Relaxed structures from a DFT study of gaseous In(NHMe)3; name: tris(methylamido)indium

They can include metastable forms and fragments. An ion may have rearranged or come apart. Learned potentials proposed many of the starting structures.

The neutral form of In(NHMe)3 (3 C, 12 H, 1 In and 3 N atoms, singlet), relaxed in ωB97X-D3(BJ):
19
pbc="F F F"
In 0.007 -0.046 -0.018
C 0.196 -1.151 2.831
N -0.633 -0.961 1.653
H 0.117 -0.334 3.576
H -0.044 -2.096 3.352
H 1.256 -1.218 2.537
H -1.619 -0.965 1.862
C 2.512 1.038 -1.406
N 1.968 0.309 -0.273
H 1.856 0.912 -2.283
H 2.619 2.127 -1.234
H 3.506 0.652 -1.701
H 2.57 0.335 0.536
C -2.708 0.114 -1.426
N -1.266 0.253 -1.544
H -3.233 1.055 -1.165
H -3.16 -0.268 -2.36
H -2.951 -0.619 -0.639
H -0.992 0.865 -2.297

The cation of In(NHMe)3 (3 C, 12 H, 1 In and 3 N atoms, charge +1, doublet), relaxed in ωB97X-D3(BJ):
19
pbc="F F F"
In -0.003 -0.747 0.707
C 2.556 0.353 1.942
N 1.53 -0.687 1.912
H 2.582 0.893 0.983
H 3.553 -0.094 2.078
H 2.394 1.09 2.747
H 1.529 -1.284 2.725
C 0.036 1.072 -2.02
N 0.27 1.07 -0.609
H 0.989 1.287 -2.546
H -0.369 0.108 -2.355
H -0.645 1.9 -2.294
H 0.601 1.977 -0.276
C -2.718 -0.853 -0.595
N -1.493 -1.588 -0.264
H -3.194 -1.3 -1.483
H -2.48 0.192 -0.846
H -3.458 -0.837 0.222
H -1.681 -2.553 -0.029

The anion of In(NHMe)3 (3 C, 12 H, 1 In and 3 N atoms, charge -1, doublet), relaxed in ωB97X-D3(BJ):
19
pbc="F F F"
In -0.17 0.852 0.353
C 0.129 -1.247 2.559
N -0.846 -0.719 1.62
H 0.396 -0.567 3.403
H -0.202 -2.203 3.021
H 1.069 -1.459 2.022
H -1.695 -0.47 2.116
C 2.406 0.805 -1.297
N 1.902 0.49 0.029
H 1.736 0.361 -2.053
H 2.474 1.892 -1.537
H 3.419 0.381 -1.476
H 2.483 0.94 0.729
C -2.429 -0.091 -1.482
N -1.115 0.529 -1.527
H -3.248 0.554 -1.086
H -2.764 -0.443 -2.482
H -2.387 -0.978 -0.828
H -1.158 1.375 -2.084

The neutral form of In(NHMe)2 (2 C, 8 H, 1 In and 2 N atoms, doublet), relaxed in ωB97X-D3(BJ):
13
pbc="F F F"
In 0.29 -0.139 1.879
C -1.926 -0.551 -0.215
N -1.124 -1.193 0.823
H -2.212 -1.276 -1
H -1.337 0.239 -0.709
H -2.856 -0.08 0.156
H -1.668 -1.866 1.346
C 1.783 0.619 -0.702
N 1.346 1.088 0.61
H 2.766 0.112 -0.699
H 1.846 1.458 -1.421
H 1.05 -0.097 -1.107
H 2.04 1.686 1.039

The cation of In(NHMe)2 (2 C, 8 H, 1 In and 2 N atoms, charge +1, singlet), relaxed in ωB97X-D3(BJ):
13
pbc="F F F"
In 0.065 -0.01 0.523
C -2.777 -0.905 0.028
N -1.44 -1.208 0.57
H -3.214 -1.827 -0.383
H -2.701 -0.182 -0.797
H -3.456 -0.496 0.791
H -1.437 -1.926 1.283
C 2.705 0.913 -0.62
N 1.538 1.197 0.233
H 3.546 0.486 -0.053
H 3.034 1.848 -1.098
H 2.432 0.213 -1.423
H 1.707 1.897 0.944

The anion of In(NHMe)2 (2 C, 8 H, 1 In and 2 N atoms, charge -1, singlet), relaxed in ωB97X-D3(BJ):
13
pbc="F F F"
In -0.288 -0.284 1.278
C 1.315 -2.654 -0.207
N 0.742 -1.335 -0.284
H 1.174 -3.054 0.816
H 0.854 -3.405 -0.893
H 2.413 -2.697 -0.402
H 0.841 -0.932 -1.208
C -1.355 2.617 0.363
N -0.656 1.408 0.01
H -0.742 3.547 0.295
H -2.277 2.814 -0.234
H -1.687 2.552 1.417
H -0.335 1.423 -0.95
